Relaxed structures from a DFT study of Mo on S's site in free-standing monolayer 2H-MoS2

They can include metastable forms and reference structures, such as a clean host or a free molecule. Learned potentials proposed many of the starting structures, and made any amorphous part.

A slab (Mo37S71, charge -1, net moment 3 μB), relaxed in rev-vdW-DF2:
108
Lattice="19.0201 0 0 -9.5101 16.4719 0 0 0 19" pbc="T T F"
S 0 1.83 7.709
S 3.211 1.813 7.78
S 15.809 1.813 7.78
S -1.591 4.62 7.781
S 1.591 4.62 7.781
S 0 7.356 7.848
S -7.889 15.529 7.781
S -4.725 15.539 7.848
S 4.725 15.539 7.848
S 7.89 15.529 7.781
S 6.351 1.832 7.875
S 9.51 1.831 7.895
S 12.669 1.832 7.874
S 4.761 4.579 7.867
S 7.927 4.576 7.898
S 11.093 4.576 7.898
S 14.258 4.58 7.866
S -3.177 7.33 7.875
S 3.177 7.329 7.875
S 6.341 7.323 7.898
S 9.51 7.321 7.906
S 12.678 7.323 7.898
S -4.756 10.065 7.896
S -1.587 10.075 7.885
S 1.587 10.075 7.885
S 4.756 10.065 7.896
S 7.924 10.064 7.898
S 11.096 10.064 7.899
S -6.336 12.801 7.875
S -3.163 12.805 7.885
S 0 12.811 7.889
S 3.163 12.805 7.884
S 6.336 12.801 7.875
S 9.51 12.804 7.866
S -1.576 15.554 7.884
S 1.576 15.554 7.884
Mo 0.001 0.018 9.277
Mo -1.569 2.736 9.279
Mo 1.569 2.736 9.277
Mo 3.17 0 9.37
Mo 6.34 -0.001 9.438
Mo 12.681 -0.002 9.438
Mo 15.851 0 9.37
Mo 4.738 2.738 9.414
Mo 14.282 2.738 9.413
Mo -3.156 5.479 9.413
Mo 0 5.49 9.371
Mo 3.155 5.479 9.414
Mo -1.583 8.236 9.438
Mo 1.583 8.236 9.439
Mo -7.927 13.745 9.414
Mo -4.754 13.728 9.438
Mo 4.754 13.728 9.438
Mo 7.928 13.745 9.414
Mo 7.92 2.742 9.46
Mo 11.1 2.742 9.46
Mo 6.333 5.486 9.456
Mo 9.51 5.488 9.47
Mo 12.687 5.486 9.456
Mo -4.75 8.233 9.46
Mo 4.75 8.233 9.46
Mo 7.923 8.237 9.47
Mo 11.097 8.237 9.47
Mo -6.34 10.987 9.461
Mo -3.168 10.982 9.459
Mo 0 10.982 9.456
Mo 3.169 10.982 9.459
Mo 6.34 10.987 9.46
Mo 9.51 10.99 9.456
Mo -1.584 13.726 9.455
Mo 1.585 13.726 9.455
Mo 0 16.47 9.458
S 3.043 1.822 10.931
S 15.976 1.822 10.932
S -1.515 4.47 10.932
S 1.514 4.469 10.931
S -7.981 15.672 10.931
S 7.982 15.671 10.931
S 6.305 1.828 11.006
S 9.51 1.827 11.027
S 12.716 1.828 11.006
S 4.721 4.556 10.997
S 7.914 4.57 11.03
S 11.106 4.57 11.029
S 14.299 4.556 10.996
S -3.15 7.291 11.006
S 0 7.288 10.982
S 3.15 7.291 11.006
S 6.33 7.314 11.03
S 9.51 7.321 11.037
S 12.69 7.314 11.03
S -4.752 10.067 11.028
S -1.583 10.057 11.019
S 1.583 10.057 11.02
S 4.753 10.068 11.028
S 7.926 10.078 11.03
S 11.094 10.078 11.03
S -6.355 12.843 11.006
S -3.177 12.818 11.019
S 0 12.812 11.024
S 3.177 12.818 11.019
S 6.356 12.843 11.006
S 9.51 12.85 10.997
S -4.783 15.573 10.982
S -1.594 15.56 11.019
S 1.594 15.559 11.019
S 4.784 15.573 10.981
Mo 0 1.829 11.291

A slab (Mo82S161, charge -1, net moment 3 μB), relaxed in r2SCAN+rVV10:
243
Lattice="28.5506 0 0 -14.2753 24.7256 0 0 0 19" pbc="T T F"
S 0 1.832 7.715
S 3.218 1.812 7.776
S 25.333 1.812 7.776
S -1.592 4.629 7.775
S 1.592 4.628 7.776
S -12.649 23.78 7.776
S 12.649 23.78 7.776
S 6.362 1.83 7.881
S 9.525 1.83 7.925
S 12.692 1.831 7.943
S 15.859 1.831 7.943
S 19.025 1.83 7.924
S 22.188 1.83 7.881
S 4.768 4.584 7.867
S 7.938 4.579 7.915
S 11.106 4.579 7.94
S 14.275 4.579 7.948
S 17.444 4.579 7.94
S 20.613 4.579 7.914
S 23.783 4.584 7.867
S -3.18 7.342 7.88
S 3.18 7.342 7.881
S 6.348 7.332 7.915
S 9.519 7.327 7.939
S 19.031 7.328 7.938
S 22.202 7.332 7.914
S 0 7.368 7.853
S -4.761 10.082 7.924
S -1.589 10.095 7.906
S 1.59 10.095 7.907
S 4.761 10.081 7.924
S 7.932 10.076 7.94
S 17.447 10.074 7.95
S 20.618 10.076 7.94
S -6.345 12.823 7.942
S -3.174 12.83 7.935
S 0 12.833 7.931
S 3.174 12.83 7.935
S 6.345 12.823 7.943
S 9.517 12.821 7.948
S 19.033 12.821 7.948
S -7.929 15.566 7.942
S -4.756 15.569 7.943
S -1.585 15.573 7.943
S 1.586 15.573 7.943
S 4.757 15.569 7.943
S 7.929 15.566 7.943
S 11.101 15.565 7.94
S 14.275 15.565 7.938
S 17.449 15.565 7.94
S -9.511 18.309 7.924
S -6.337 18.309 7.935
S -3.168 18.314 7.943
S 0 18.315 7.946
S 3.168 18.314 7.943
S 6.337 18.309 7.935
S 9.511 18.309 7.924
S 12.686 18.309 7.915
S 15.864 18.309 7.915
S -11.093 21.048 7.88
S -7.914 21.049 7.907
S 7.914 21.049 7.907
S 11.093 21.048 7.881
S -4.747 21.056 7.931
S -1.582 21.06 7.943
S 1.583 21.06 7.943
S 4.747 21.056 7.931
S 14.275 21.051 7.867
S -9.481 23.789 7.853
S -6.324 23.802 7.907
S -3.164 23.806 7.935
S 0 23.808 7.944
S 3.164 23.806 7.935
S 6.325 23.802 7.907
S 9.481 23.789 7.853
S 12.69 7.326 7.95
S 15.861 7.327 7.95
S 11.104 10.074 7.95
S 14.275 10.073 7.954
S 12.689 12.82 7.95
S 15.861 12.82 7.95
Mo 0 0.008 9.259
Mo -1.579 2.743 9.259
Mo 1.578 2.743 9.26
Mo 3.173 -0.001 9.357
Mo 6.345 -0.002 9.435
Mo 22.206 -0.002 9.435
Mo 25.378 0 9.357
Mo 4.742 2.74 9.401
Mo 23.809 2.74 9.4
Mo -3.158 5.484 9.4
Mo 0 5.495 9.356
Mo 3.157 5.484 9.401
Mo -1.584 8.243 9.435
Mo 1.584 8.243 9.435
Mo -12.691 21.996 9.4
Mo -9.515 21.979 9.435
Mo 9.515 21.98 9.436
Mo 12.691 21.996 9.4
Mo 9.517 -0.002 9.479
Mo 12.689 -0.002 9.497
Mo 15.862 -0.002 9.497
Mo 19.034 -0.002 9.479
Mo 7.922 2.743 9.464
Mo 11.1 2.745 9.492
Mo 14.275 2.746 9.501
Mo 17.451 2.745 9.492
Mo 20.628 2.743 9.463
Mo 6.334 5.488 9.454
Mo 9.511 5.491 9.487
Mo 12.687 5.493 9.502
Mo 15.863 5.493 9.502
Mo 19.04 5.491 9.487
Mo 22.217 5.489 9.453
Mo -4.751 8.237 9.463
Mo 4.75 8.237 9.464
Mo 7.924 8.238 9.487
Mo 11.1 8.24 9.503
Mo 14.275 8.241 9.508
Mo 17.451 8.24 9.502
Mo 20.626 8.238 9.487
Mo -6.341 10.987 9.492
Mo -3.17 10.99 9.478
Mo 0 10.991 9.471
Mo 3.17 10.99 9.479
Mo 6.341 10.987 9.492
Mo 9.514 10.988 9.502
Mo 12.688 10.99 9.508
Mo 15.862 10.99 9.507
Mo 19.036 10.988 9.502
Mo -7.929 13.737 9.5
Mo -4.757 13.737 9.497
Mo -1.586 13.738 9.493
Mo 1.586 13.738 9.493
Mo 4.757 13.737 9.497
Mo 7.929 13.737 9.501
Mo 11.102 13.739 9.502
Mo 14.275 13.74 9.502
Mo 17.448 13.739 9.502
Mo -9.517 16.488 9.492
Mo -6.343 16.485 9.497
Mo -3.171 16.484 9.5
Mo 0 16.484 9.501
Mo 3.171 16.484 9.5
Mo 6.343 16.485 9.497
Mo 9.517 16.488 9.492
Mo 12.689 16.491 9.487
Mo 15.862 16.491 9.487
Mo -11.103 19.24 9.463
Mo -7.929 19.232 9.478
Mo -4.757 19.231 9.493
Mo -1.586 19.231 9.501
Mo 1.586 19.231 9.501
Mo 4.757 19.231 9.493
Mo 7.929 19.232 9.479
Mo 11.104 19.24 9.464
Mo 14.275 19.243 9.454
Mo -6.343 21.977 9.471
Mo -3.171 21.977 9.493
Mo 0 21.977 9.5
Mo 3.171 21.977 9.493
Mo 6.343 21.977 9.471
S 3.051 1.825 10.902
S 25.499 1.826 10.901
S -1.52 4.478 10.901
S 1.52 4.478 10.902
S -12.744 23.917 10.901
S 12.744 23.917 10.901
S 6.3 1.828 10.989
S 9.497 1.829 11.034
S 19.054 1.829 11.034
S 22.251 1.829 10.989
S 4.718 4.555 10.974
S 7.905 4.569 11.024
S 11.091 4.575 11.05
S 17.46 4.575 11.049
S 20.646 4.569 11.023
S 23.832 4.556 10.973
S -3.148 7.289 10.989
S 0 7.288 10.962
S 3.147 7.289 10.989
S 6.323 7.309 11.024
S 9.504 7.318 11.048
S 19.047 7.318 11.047
S 22.227 7.309 11.023
S -4.747 10.058 11.033
S -1.581 10.053 11.017
S 1.581 10.053 11.018
S 4.746 10.058 11.034
S 7.921 10.065 11.049
S 20.63 10.065 11.049
S -3.169 12.813 11.045
S 0 12.81 11.042
S 3.169 12.813 11.046
S 11.105 15.58 11.049
S 14.275 15.583 11.048
S 17.445 15.58 11.049
S -9.525 18.333 11.033
S -6.35 18.322 11.046
S 6.35 18.322 11.046
S 9.525 18.333 11.034
S 12.694 18.342 11.024
S 15.857 18.342 11.023
S -11.123 21.102 10.989
S -7.945 21.077 11.018
S -4.767 21.068 11.042
S 4.767 21.068 11.042
S 7.946 21.077 11.018
S 11.123 21.103 10.989
S 14.275 21.109 10.974
S -9.55 23.829 10.962
S -6.365 23.815 11.018
S -3.181 23.811 11.046
S 3.181 23.811 11.046
S 6.365 23.815 11.018
S 9.55 23.829 10.962
S 12.683 1.83 11.052
S 15.867 1.83 11.052
S 14.275 4.576 11.057
S 12.685 7.323 11.06
S 15.866 7.323 11.06
S 11.098 10.071 11.06
S 14.275 10.073 11.063
S 17.453 10.071 11.059
S -6.341 12.816 11.052
S 6.341 12.816 11.052
S 9.515 12.822 11.057
S 12.689 12.826 11.06
S 15.862 12.826 11.06
S 19.036 12.822 11.057
S -7.933 15.574 11.052
S -4.759 15.568 11.054
S -1.586 15.565 11.054
S 1.586 15.565 11.054
S 4.759 15.568 11.054
S 7.933 15.574 11.052
S -3.175 18.317 11.054
S 0 18.315 11.057
S 3.175 18.317 11.054
S -1.589 21.064 11.054
S 1.589 21.064 11.054
S 0 23.81 11.054
Mo -0.002 1.831 11.285
